Relaxed point defects in LaBaAl4 (P6/mmm)

Each is one defect in a periodic cell, named by the atoms that it adds and removes. Nearby atoms may have rearranged, and its site needn't be the most stable one. Unless it was free, the lattice is the bulk crystal's, which may come from another functional.

One interstitial H atom (Al12Ba3HLa3), relaxed in r2SCAN with the lattice free:
19
Lattice="-6.8109 -3.9323 0 6.8109 -3.9323 0 0 0 9.5678" pbc="T T T"
Al 0.006 -5.24 1.946
Al 2.314 -1.373 1.946
Al -2.188 -1.308 1.946
Al -2.226 -6.573 2.129
Al 0.044 -2.64 2.129
Al -4.497 -2.64 2.196
H -4.497 -2.64 3.923
Ba 2.314 -4.005 4.738
Ba -6.721 -3.924 4.738
Ba -2.273 -3.924 4.738
Al -2.226 -6.573 7.363
Al -4.497 -2.64 7.4
Al 0.044 -2.64 7.363
Al -4.497 -5.264 7.49
Al 0.042 -5.261 7.49
Al -2.224 -1.328 7.49
La 2.314 -3.958 9.543
La -6.761 -3.947 9.543
La -2.233 -3.947 9.543
